Relaxed structures from a DFT study of B at the coincidence interface of Ru(0001) with Ti-terminated TiN(111)

They can include metastable forms and reference structures, such as a clean host or a free molecule. Learned potentials proposed many of the starting structures, and made any amorphous part.

A periodic cell (BN39Ru96Ti52), relaxed in r2SCAN with the first 42 atoms held:
188
Lattice="10.8172 0 0 -5.4086 9.368 0 5.4086 -3.1227 22.3658" pbc="T T T"
N 11.245 -1.65 18.346
N 12.058 1.209 18.323
N 4.123 1.935 18.346
N 9.988 3.342 18.346
N 8.332 -2.351 18.398
N 14.12 -0.964 18.357
N 6.186 -0.238 18.398
N 9.146 0.509 18.357
N 7.038 2.648 18.37
N 2.091 4.081 18.357
N 4.997 4.837 18.37
N 7.913 5.509 18.37
N 0.021 6.216 18.398
Ti 4.906 -1.505 19.528
Ti 7.875 -0.608 19.528
Ti 10.822 0.037 19.503
Ti 2.873 0.724 19.503
Ti 5.772 1.468 19.542
Ti 11.661 2.865 19.503
Ti 6.649 4.332 19.535
Ti 9.567 5.004 19.542
Ti 1.758 5.74 19.528
Ti 4.608 6.523 19.542
Ti 12.869 -2.195 19.551
Ti 8.705 2.208 19.551
Ti 3.782 3.613 19.551
Ru 5.323 3.512 21.736
Ru 8.022 3.593 21.736
Ru 6.603 5.89 21.736
Ru 10.685 -1.152 21.754
Ru 13.416 -1.059 21.762
Ru 3.972 1.2 21.754
Ru 6.758 1.179 21.762
Ru 9.415 1.167 21.762
Ru 12.058 1.209 21.77
Ru 2.526 3.518 21.762
Ru 10.7 3.578 21.754
Ru 3.865 5.813 21.762
Ru 9.325 6.002 21.762
Ru 8.022 -1.197 21.864
Ru 5.342 -1.083 21.864
Ru 1.175 5.907 21.864
Ru 5.262 0.413 1.533
Ru 7.96 0.444 1.53
Ru 3.937 2.769 1.544
Ru 6.624 2.772 1.516
Ru 9.343 2.787 1.546
Ru -0.099 5.114 1.527
Ru 2.597 5.139 1.526
Ru 5.282 5.131 1.515
Ru 7.995 5.11 1.518
Ru -1.474 7.432 1.526
Ru 1.225 7.461 1.505
Ru 3.919 7.489 1.528
Ru 6.621 7.459 1.546
Ru 2.572 0.406 1.58
Ru 10.666 0.451 1.58
Ru 1.25 2.789 1.578
Ru 3.919 -0.36 3.647
Ru 6.615 -0.348 3.629
Ru 5.271 1.992 3.64
Ru 7.969 2.005 3.638
Ru 3.921 4.346 3.637
Ru 6.619 4.345 3.632
Ru -1.485 4.351 3.638
Ru 1.224 4.36 3.644
Ru -2.848 6.674 3.634
Ru -0.132 6.679 3.642
Ru 2.561 6.689 3.64
Ru 5.257 6.684 3.637
Ru 1.199 -0.349 3.664
Ru 9.303 -0.335 3.65
Ru -0.145 2.011 3.663
Ru 2.576 1.998 3.659
Ru 2.541 0.435 5.781
Ru 5.25 0.444 5.801
Ru 10.644 0.448 5.791
Ru 7.95 0.459 5.805
Ru 1.202 2.796 5.78
Ru 3.916 2.789 5.797
Ru 6.613 2.798 5.779
Ru 9.3 2.806 5.804
Ru -0.158 5.138 5.811
Ru 2.559 5.132 5.809
Ru 5.258 5.126 5.807
Ru 7.947 5.13 5.805
Ru -1.518 7.455 5.777
Ru 1.196 7.469 5.805
Ru 3.897 7.469 5.793
Ru 6.591 7.452 5.8
Ru 3.848 -0.367 7.879
Ru 6.595 -0.328 7.898
Ru 9.284 -0.328 7.917
Ru 11.967 -0.346 7.873
Ru 2.553 1.994 7.862
Ru 5.266 2.029 7.897
Ru 7.957 2.041 7.929
Ru 10.652 2.035 7.872
Ru 3.898 4.333 7.913
Ru 1.198 4.36 7.897
Ru 6.596 4.354 7.944
Ru 9.295 4.377 7.923
Ru -0.184 6.702 7.934
Ru 2.547 6.685 7.929
Ru 5.225 6.676 7.924
Ru 7.917 6.696 7.919
Ru 5.055 0.499 9.936
Ru 1.228 2.791 9.935
Ru 2.455 0.409 9.968
Ru 8.027 0.527 10.043
Ru 10.61 0.521 9.981
Ru 1.179 7.372 10.028
Ru 3.892 2.715 10.05
Ru 6.611 2.807 10.078
Ru 9.366 2.866 10.065
Ru 2.542 5.109 10.07
Ru 5.22 5.092 10.088
Ru -0.107 5.163 10.066
Ru 7.919 5.178 10.089
Ru -1.568 7.476 10.06
Ru 3.846 7.516 10.072
Ru 6.485 7.5 10.073
B 6.449 -0.273 11.046
Ti 10.867 -0.106 12.312
Ti 3.011 0.784 12.306
Ti 5.893 1.458 12.335
Ti 8.728 2.125 12.304
Ti 0.753 2.914 12.301
Ti 3.77 3.66 12.304
Ti 6.676 4.323 12.298
Ti 9.53 5.05 12.29
Ti 1.659 5.787 12.335
Ti 4.619 6.45 12.287
Ti 7.543 7.194 12.289
Ti 5.044 -1.42 12.351
Ti 7.952 -0.784 12.435
N 12.546 -0.475 13.445
N 10.407 1.641 13.442
N 2.486 2.438 13.429
N 9.622 -1.226 13.521
N 4.611 0.253 13.498
N 7.508 0.941 13.537
N 5.412 3.146 13.478
N 8.321 3.818 13.468
N 0.406 4.573 13.474
N 3.331 5.31 13.494
N 6.281 6.006 13.467
N -1.628 6.718 13.498
N 1.265 7.438 13.543
Ti 12.083 1.206 14.638
Ti 11.263 -1.684 14.685
Ti 3.341 -0.963 14.673
Ti 6.246 -0.243 14.724
Ti 9.182 0.487 14.691
Ti 4.161 1.939 14.679
Ti 7.068 2.646 14.692
Ti 9.99 3.357 14.673
Ti 2.085 4.086 14.666
Ti 5.002 4.821 14.683
Ti 7.928 5.517 14.681
Ti 0.016 6.233 14.692
Ti 2.942 6.96 14.713
N 12.919 -2.164 15.919
N 4.996 -1.444 15.944
N 10.834 0.003 15.908
N 2.917 0.729 15.902
N 5.817 1.451 15.931
N 8.735 2.161 15.917
N 11.652 2.884 15.9
N 3.745 3.618 15.914
N 6.661 4.328 15.922
N 9.575 5.036 15.926
N 1.67 5.768 15.94
N 4.597 6.494 15.934
N 7.91 -0.717 15.951
Ti 6.654 -1.917 17.207
Ti 9.567 -1.189 17.176
Ti 12.489 -0.47 17.155
Ti 4.566 0.246 17.173
Ti 7.478 0.969 17.173
Ti 10.399 1.68 17.157
Ti 2.486 2.417 17.154
Ti 5.391 3.134 17.16
Ti 8.322 3.832 17.16
Ti 0.418 4.565 17.171
Ti 3.334 5.296 17.166
Ti 6.255 6.019 17.158
Ti 9.158 6.721 17.166

A periodic cell (BN39Ru96Ti52), relaxed in r2SCAN with the first 42 atoms held:
188
Lattice="10.8172 0 0 -5.4086 9.368 0 5.4086 -3.1227 22.3658" pbc="T T T"
N 11.245 -1.65 18.346
N 12.058 1.209 18.323
N 4.123 1.935 18.346
N 9.988 3.342 18.346
N 8.332 -2.351 18.398
N 14.12 -0.964 18.357
N 6.186 -0.238 18.398
N 9.146 0.509 18.357
N 7.038 2.648 18.37
N 2.091 4.081 18.357
N 4.997 4.837 18.37
N 7.913 5.509 18.37
N 0.021 6.216 18.398
Ti 4.906 -1.505 19.528
Ti 7.875 -0.608 19.528
Ti 10.822 0.037 19.503
Ti 2.873 0.724 19.503
Ti 5.772 1.468 19.542
Ti 11.661 2.865 19.503
Ti 6.649 4.332 19.535
Ti 9.567 5.004 19.542
Ti 1.758 5.74 19.528
Ti 4.608 6.523 19.542
Ti 12.869 -2.195 19.551
Ti 8.705 2.208 19.551
Ti 3.782 3.613 19.551
Ru 5.323 3.512 21.736
Ru 8.022 3.593 21.736
Ru 6.603 5.89 21.736
Ru 10.685 -1.152 21.754
Ru 13.416 -1.059 21.762
Ru 3.972 1.2 21.754
Ru 6.758 1.179 21.762
Ru 9.415 1.167 21.762
Ru 12.058 1.209 21.77
Ru 2.526 3.518 21.762
Ru 10.7 3.578 21.754
Ru 3.865 5.813 21.762
Ru 9.325 6.002 21.762
Ru 8.022 -1.197 21.864
Ru 5.342 -1.083 21.864
Ru 1.175 5.907 21.864
Ru 5.269 0.421 1.526
Ru 7.966 0.453 1.531
Ru 3.942 2.779 1.543
Ru 6.631 2.781 1.516
Ru 9.349 2.798 1.545
Ru -0.091 5.123 1.526
Ru 2.604 5.148 1.525
Ru 5.289 5.141 1.516
Ru 8.001 5.12 1.517
Ru -1.467 7.442 1.526
Ru 1.231 7.469 1.498
Ru 3.926 7.498 1.53
Ru 6.628 7.467 1.545
Ru 2.579 0.415 1.579
Ru 10.675 0.461 1.585
Ru 1.257 2.799 1.579
Ru 3.934 -0.343 3.645
Ru 6.623 -0.329 3.64
Ru 9.314 -0.321 3.636
Ru 5.286 2.009 3.632
Ru 7.974 2.024 3.638
Ru -1.476 4.374 3.634
Ru 1.24 4.378 3.647
Ru 3.934 4.366 3.637
Ru 6.629 4.362 3.633
Ru -2.833 6.693 3.636
Ru -0.122 6.699 3.635
Ru 2.575 6.708 3.64
Ru 5.267 6.701 3.641
Ru 1.216 -0.331 3.665
Ru -0.128 2.033 3.663
Ru 2.589 2.016 3.66
Ru 2.568 0.462 5.779
Ru 5.268 0.472 5.803
Ru 7.964 0.486 5.799
Ru 10.667 0.482 5.778
Ru 1.224 2.828 5.781
Ru 3.939 2.816 5.797
Ru 6.624 2.826 5.805
Ru 9.322 2.838 5.769
Ru -0.141 5.165 5.805
Ru 2.582 5.165 5.811
Ru 5.272 5.156 5.814
Ru 7.968 5.159 5.805
Ru -1.498 7.484 5.804
Ru 1.214 7.489 5.785
Ru 3.911 7.5 5.81
Ru 6.609 7.477 5.785
Ru 12.013 -0.326 7.847
Ru 3.894 -0.309 7.888
Ru 6.588 -0.323 7.894
Ru 9.31 -0.28 7.883
Ru 2.582 2.034 7.862
Ru 5.284 2.037 7.91
Ru 7.99 2.092 7.904
Ru 10.672 2.096 7.87
Ru 1.224 4.407 7.898
Ru 3.925 4.365 7.922
Ru 6.612 4.396 7.944
Ru 9.317 4.409 7.918
Ru -0.157 6.734 7.926
Ru 2.562 6.733 7.948
Ru 5.245 6.723 7.938
Ru 7.942 6.729 7.921
Ru 7.748 0.602 9.947
Ru 10.794 0.608 9.898
Ru 1.281 2.859 9.945
Ru 2.512 0.464 9.952
Ru 3.926 2.729 10.045
Ru 5.206 0.405 10.058
Ru 6.646 2.869 10.087
Ru 9.385 2.917 10.058
Ru -0.084 5.211 10.068
Ru 2.575 5.173 10.068
Ru 5.238 5.154 10.093
Ru 7.943 5.205 10.085
Ru -1.541 7.539 10.068
Ru 1.192 7.517 10.056
Ru 6.539 7.545 10.065
Ru 3.852 7.555 10.091
B 9.267 0.103 11.027
Ti 5.024 -1.46 12.325
Ti 3.011 0.751 12.309
Ti 5.856 1.463 12.285
Ti 8.739 2.06 12.304
Ti 0.751 2.879 12.309
Ti 3.747 3.649 12.292
Ti 6.676 4.302 12.303
Ti 9.526 5.014 12.284
Ti 1.64 5.779 12.332
Ti 4.606 6.425 12.3
Ti 7.536 7.16 12.298
Ti 7.901 -0.781 12.409
Ti 10.865 -0.142 12.407
N 2.485 2.416 13.429
N 9.581 -1.253 13.547
N 12.562 -0.503 13.472
N 4.61 0.233 13.484
N 7.477 0.921 13.506
N 10.406 1.618 13.475
N 5.4 3.13 13.462
N 8.317 3.791 13.467
N 0.4 4.548 13.472
N 3.318 5.297 13.495
N 6.268 5.988 13.472
N -1.63 6.698 13.488
N 1.241 7.416 13.538
Ti 11.263 -1.711 14.707
Ti 3.346 -0.978 14.676
Ti 6.225 -0.258 14.693
Ti 9.159 0.465 14.716
Ti 12.089 1.192 14.657
Ti 4.164 1.922 14.669
Ti 7.06 2.619 14.678
Ti 9.98 3.341 14.676
Ti 2.082 4.072 14.666
Ti 4.996 4.805 14.68
Ti 7.92 5.499 14.681
Ti 0.006 6.217 14.688
Ti 2.913 6.95 14.707
N 12.916 -2.176 15.921
N 4.996 -1.456 15.945
N 7.896 -0.727 15.95
N 10.827 -0.008 15.916
N 2.919 0.719 15.905
N 5.813 1.441 15.925
N 8.726 2.152 15.92
N 11.648 2.874 15.901
N 3.741 3.607 15.913
N 6.657 4.315 15.92
N 9.57 5.023 15.926
N 1.664 5.756 15.941
N 4.585 6.481 15.934
Ti 6.652 -1.919 17.205
Ti 9.566 -1.196 17.18
Ti 12.488 -0.475 17.158
Ti 4.566 0.243 17.17
Ti 7.471 0.965 17.17
Ti 10.396 1.674 17.159
Ti 2.487 2.414 17.157
Ti 5.388 3.132 17.158
Ti 8.318 3.823 17.157
Ti 0.418 4.562 17.171
Ti 3.332 5.291 17.169
Ti 6.253 6.012 17.164
Ti 9.153 6.714 17.164

A periodic cell (BN39Ru96Ti52), relaxed in r2SCAN with the first 42 atoms held:
188
Lattice="10.8172 0 0 -5.4086 9.368 0 5.4086 -3.1227 22.3658" pbc="T T T"
N 11.245 -1.65 18.346
N 12.058 1.209 18.323
N 4.123 1.935 18.346
N 9.988 3.342 18.346
N 8.332 -2.351 18.398
N 14.12 -0.964 18.357
N 6.186 -0.238 18.398
N 9.146 0.509 18.357
N 7.038 2.648 18.37
N 2.091 4.081 18.357
N 4.997 4.837 18.37
N 7.913 5.509 18.37
N 0.021 6.216 18.398
Ti 4.906 -1.505 19.528
Ti 7.875 -0.608 19.528
Ti 10.822 0.037 19.503
Ti 2.873 0.724 19.503
Ti 5.772 1.468 19.542
Ti 11.661 2.865 19.503
Ti 6.649 4.332 19.535
Ti 9.567 5.004 19.542
Ti 1.758 5.74 19.528
Ti 4.608 6.523 19.542
Ti 12.869 -2.195 19.551
Ti 8.705 2.208 19.551
Ti 3.782 3.613 19.551
Ru 5.323 3.512 21.736
Ru 8.022 3.593 21.736
Ru 6.603 5.89 21.736
Ru 10.685 -1.152 21.754
Ru 13.416 -1.059 21.762
Ru 3.972 1.2 21.754
Ru 6.758 1.179 21.762
Ru 9.415 1.167 21.762
Ru 12.058 1.209 21.77
Ru 2.526 3.518 21.762
Ru 10.7 3.578 21.754
Ru 3.865 5.813 21.762
Ru 9.325 6.002 21.762
Ru 8.022 -1.197 21.864
Ru 5.342 -1.083 21.864
Ru 1.175 5.907 21.864
Ru 5.272 0.404 1.528
Ru 7.969 0.434 1.525
Ru 3.946 2.76 1.543
Ru 6.633 2.763 1.516
Ru 9.351 2.779 1.545
Ru -0.089 5.105 1.527
Ru 2.606 5.129 1.532
Ru 5.292 5.122 1.521
Ru 8.005 5.103 1.518
Ru -1.464 7.424 1.528
Ru 6.631 7.45 1.543
Ru 1.234 7.452 1.496
Ru 3.928 7.478 1.534
Ru 2.583 0.399 1.581
Ru 10.677 0.443 1.581
Ru 1.26 2.779 1.581
Ru 3.941 -0.378 3.649
Ru 6.628 -0.359 3.641
Ru 9.318 -0.35 3.644
Ru 5.293 1.972 3.64
Ru 7.981 1.988 3.634
Ru -1.47 4.338 3.638
Ru 1.24 4.341 3.646
Ru 3.94 4.328 3.641
Ru 6.641 4.324 3.631
Ru -2.824 6.661 3.639
Ru -0.119 6.665 3.642
Ru 2.575 6.678 3.639
Ru 5.277 6.67 3.64
Ru 1.221 -0.363 3.663
Ru -0.127 1.997 3.664
Ru 2.593 1.977 3.665
Ru 2.574 0.409 5.791
Ru 5.285 0.421 5.823
Ru 7.973 0.437 5.806
Ru 10.674 0.425 5.777
Ru 1.23 2.767 5.781
Ru 3.948 2.75 5.769
Ru 6.637 2.77 5.808
Ru 9.324 2.785 5.796
Ru -0.134 5.111 5.806
Ru 2.578 5.099 5.794
Ru 5.291 5.091 5.791
Ru 7.978 5.106 5.806
Ru -1.488 7.433 5.819
Ru 6.635 7.443 5.761
Ru 1.207 7.458 5.767
Ru 3.918 7.459 5.794
Ru 3.912 -0.376 7.908
Ru 6.634 -0.37 7.943
Ru 12 -0.385 7.875
Ru 9.316 -0.342 7.894
Ru 2.605 1.967 7.874
Ru 5.292 1.984 7.941
Ru 7.992 2.005 7.923
Ru 10.677 2 7.862
Ru 3.939 4.233 7.894
Ru 1.218 4.314 7.889
Ru 6.635 4.318 7.943
Ru 9.323 4.349 7.928
Ru -0.13 6.672 7.947
Ru 2.494 6.695 7.881
Ru 5.307 6.675 7.86
Ru 7.935 6.67 7.939
B 3.886 5.908 9.156
Ru 1.249 2.706 9.925
Ru 2.516 0.365 9.961
Ru 10.637 0.467 9.954
Ru 5.255 0.335 10.06
Ru 7.969 0.453 10.053
Ru 3.937 2.621 10.095
Ru 6.675 2.759 10.094
Ru 9.407 2.83 10.06
Ru -0.079 5.122 10.056
Ru 7.954 5.129 10.09
Ru -1.514 7.446 10.072
Ru 1.182 7.463 10.084
Ru 6.534 7.48 10.082
Ru 2.474 4.942 10.235
Ru 5.33 5.002 10.236
Ru 3.857 7.617 10.252
Ti 5.025 -1.426 12.338
Ti 10.842 -0.094 12.316
Ti 3.002 0.802 12.305
Ti 5.854 1.486 12.286
Ti 8.705 2.139 12.297
Ti 0.757 2.95 12.291
Ti 3.757 3.66 12.324
Ti 9.528 5.057 12.284
Ti 4.62 6.465 12.332
Ti 7.533 7.202 12.293
Ti 7.904 -0.743 12.367
Ti 6.671 4.328 12.35
Ti 1.657 5.813 12.363
N 12.532 -0.463 13.441
N 10.396 1.658 13.429
N 2.475 2.45 13.44
N 9.578 -1.205 13.519
N 4.598 0.26 13.483
N 7.475 0.952 13.5
N 5.405 3.148 13.486
N 8.326 3.825 13.477
N 0.4 4.59 13.486
N 3.328 5.324 13.518
N 6.279 6.017 13.492
N -1.633 6.732 13.495
N 1.247 7.468 13.534
Ti 12.07 1.215 14.634
Ti 11.252 -1.667 14.688
Ti 3.335 -0.949 14.667
Ti 6.23 -0.228 14.691
Ti 9.157 0.495 14.679
Ti 4.159 1.94 14.68
Ti 7.061 2.636 14.687
Ti 9.981 3.362 14.672
Ti 2.078 4.096 14.681
Ti 5 4.83 14.707
Ti 7.928 5.53 14.688
Ti 0.008 6.252 14.69
Ti 2.917 6.995 14.71
N 12.911 -2.155 15.918
N 4.99 -1.434 15.942
N 7.899 -0.705 15.945
N 10.822 0.011 15.905
N 2.909 0.734 15.902
N 5.812 1.455 15.932
N 8.731 2.166 15.918
N 11.646 2.889 15.902
N 3.74 3.621 15.921
N 6.66 4.332 15.929
N 9.574 5.042 15.929
N 1.664 5.778 15.946
N 4.587 6.504 15.937
Ti 6.65 -1.913 17.205
Ti 9.567 -1.187 17.174
Ti 12.488 -0.467 17.154
Ti 4.565 0.248 17.17
Ti 7.475 0.971 17.166
Ti 10.396 1.68 17.153
Ti 2.484 2.418 17.155
Ti 5.388 3.139 17.164
Ti 8.317 3.832 17.159
Ti 0.415 4.569 17.171
Ti 3.33 5.301 17.169
Ti 6.253 6.024 17.165
Ti 9.153 6.724 17.167

A periodic cell (BN39Ru96Ti52), relaxed in r2SCAN with the first 42 atoms held:
188
Lattice="10.8172 0 0 -5.4086 9.368 0 5.4086 -3.1227 22.3658" pbc="T T T"
N 11.245 -1.65 18.346
N 12.058 1.209 18.323
N 4.123 1.935 18.346
N 9.988 3.342 18.346
N 8.332 -2.351 18.398
N 14.12 -0.964 18.357
N 6.186 -0.238 18.398
N 9.146 0.509 18.357
N 7.038 2.648 18.37
N 2.091 4.081 18.357
N 4.997 4.837 18.37
N 7.913 5.509 18.37
N 0.021 6.216 18.398
Ti 4.906 -1.505 19.528
Ti 7.875 -0.608 19.528
Ti 10.822 0.037 19.503
Ti 2.873 0.724 19.503
Ti 5.772 1.468 19.542
Ti 11.661 2.865 19.503
Ti 6.649 4.332 19.535
Ti 9.567 5.004 19.542
Ti 1.758 5.74 19.528
Ti 4.608 6.523 19.542
Ti 12.869 -2.195 19.551
Ti 8.705 2.208 19.551
Ti 3.782 3.613 19.551
Ru 5.323 3.512 21.736
Ru 8.022 3.593 21.736
Ru 6.603 5.89 21.736
Ru 10.685 -1.152 21.754
Ru 13.416 -1.059 21.762
Ru 3.972 1.2 21.754
Ru 6.758 1.179 21.762
Ru 9.415 1.167 21.762
Ru 12.058 1.209 21.77
Ru 2.526 3.518 21.762
Ru 10.7 3.578 21.754
Ru 3.865 5.813 21.762
Ru 9.325 6.002 21.762
Ru 8.022 -1.197 21.864
Ru 5.342 -1.083 21.864
Ru 1.175 5.907 21.864
Ru 5.277 0.407 1.526
Ru 7.973 0.437 1.524
Ru 3.951 2.763 1.542
Ru 6.638 2.767 1.516
Ru 9.357 2.782 1.543
Ru -0.084 5.108 1.526
Ru 2.612 5.133 1.523
Ru 5.297 5.125 1.516
Ru 8.008 5.105 1.517
Ru -1.459 7.427 1.524
Ru 1.239 7.455 1.497
Ru 3.934 7.482 1.526
Ru 6.637 7.453 1.542
Ru 2.588 0.401 1.58
Ru 10.682 0.447 1.581
Ru 1.265 2.782 1.58
Ru 3.952 -0.374 3.64
Ru 6.641 -0.358 3.636
Ru 9.328 -0.349 3.64
Ru 5.302 1.982 3.636
Ru 7.991 1.995 3.635
Ru -1.463 4.343 3.637
Ru 3.951 4.336 3.635
Ru 6.646 4.332 3.636
Ru 1.253 4.351 3.641
Ru -2.819 6.666 3.635
Ru -0.105 6.672 3.637
Ru 2.588 6.683 3.635
Ru 5.284 6.672 3.637
Ru 1.227 -0.362 3.661
Ru -0.119 2.005 3.661
Ru 2.605 1.986 3.66
Ru 2.591 0.417 5.774
Ru 5.306 0.434 5.794
Ru 7.988 0.443 5.8
Ru 10.689 0.435 5.774
Ru 1.247 2.781 5.772
Ru 3.966 2.771 5.794
Ru 6.651 2.776 5.808
Ru 9.339 2.795 5.794
Ru -0.124 5.123 5.795
Ru 2.606 5.116 5.797
Ru 5.293 5.108 5.809
Ru 7.992 5.118 5.808
Ru -1.474 7.441 5.798
Ru 3.938 7.444 5.795
Ru 6.631 7.435 5.794
Ru 1.237 7.456 5.809
Ru 3.966 -0.374 7.845
Ru 9.318 -0.362 7.849
Ru 1.245 4.366 7.846
Ru 12.027 -0.38 7.857
Ru 6.652 -0.344 7.93
Ru 2.624 1.985 7.855
Ru 5.313 1.982 7.923
Ru 8.018 2.013 7.924
Ru 10.687 2.027 7.857
Ru 3.947 4.303 7.923
Ru 6.645 4.333 7.949
Ru 9.346 4.357 7.923
Ru -0.126 6.679 7.928
Ru 2.59 6.664 7.93
Ru 5.273 6.662 7.924
Ru 7.966 6.685 7.926
Ru 2.608 0.345 9.893
Ru 10.611 0.46 9.902
Ru 1.295 2.832 9.896
Ru 5.274 0.348 10.058
Ru 8.015 0.444 10.059
Ru 3.977 2.67 10.077
Ru 6.686 2.777 10.086
Ru 9.416 2.86 10.079
Ru -0.037 5.142 10.058
Ru 2.587 5.087 10.059
Ru 5.273 5.073 10.086
Ru 7.969 5.152 10.086
Ru -1.493 7.47 10.06
Ru 1.234 7.456 10.053
Ru 3.873 7.511 10.059
Ru 6.534 7.474 10.079
B 1.241 1.209 11.089
Ti 5.016 -1.43 12.329
Ti 7.89 -0.742 12.329
Ti 5.836 1.486 12.283
Ti 8.686 2.145 12.297
Ti 3.745 3.664 12.297
Ti 6.653 4.331 12.297
Ti 9.523 5.046 12.283
Ti 1.639 5.795 12.329
Ti 4.598 6.461 12.283
Ti 7.526 7.185 12.297
Ti 10.85 -0.081 12.377
Ti 2.965 0.803 12.374
Ti 0.733 2.901 12.377
N 9.553 -1.22 13.5
N 12.524 -0.48 13.488
N 4.599 0.252 13.5
N 7.462 0.944 13.49
N 10.367 1.65 13.489
N 2.473 2.453 13.488
N 5.391 3.152 13.467
N 8.302 3.828 13.467
N 0.392 4.593 13.5
N 3.312 5.323 13.489
N 6.26 6.011 13.467
N -1.639 6.725 13.49
N 1.243 7.454 13.512
Ti 11.233 -1.688 14.688
Ti 3.334 -0.962 14.682
Ti 6.23 -0.237 14.687
Ti 9.134 0.482 14.682
Ti 12.06 1.208 14.715
Ti 4.163 1.942 14.688
Ti 7.049 2.641 14.678
Ti 9.963 3.372 14.688
Ti 2.076 4.105 14.682
Ti 4.988 4.83 14.679
Ti 7.913 5.521 14.678
Ti 0 6.249 14.687
Ti 2.906 6.98 14.688
N 12.903 -2.162 15.918
N 4.989 -1.437 15.941
N 7.893 -0.714 15.941
N 10.81 0.002 15.915
N 2.912 0.73 15.915
N 5.811 1.452 15.929
N 8.717 2.163 15.918
N 11.638 2.894 15.915
N 3.739 3.624 15.918
N 6.65 4.331 15.92
N 9.563 5.044 15.929
N 1.659 5.777 15.941
N 4.577 6.497 15.93
Ti 6.65 -1.914 17.202
Ti 9.565 -1.187 17.169
Ti 12.486 -0.474 17.163
Ti 4.562 0.247 17.169
Ti 7.467 0.971 17.169
Ti 10.388 1.679 17.163
Ti 2.484 2.42 17.163
Ti 5.387 3.141 17.162
Ti 8.312 3.832 17.161
Ti 0.413 4.566 17.17
Ti 3.332 5.303 17.168
Ti 6.251 6.02 17.162
Ti 9.151 6.718 17.169
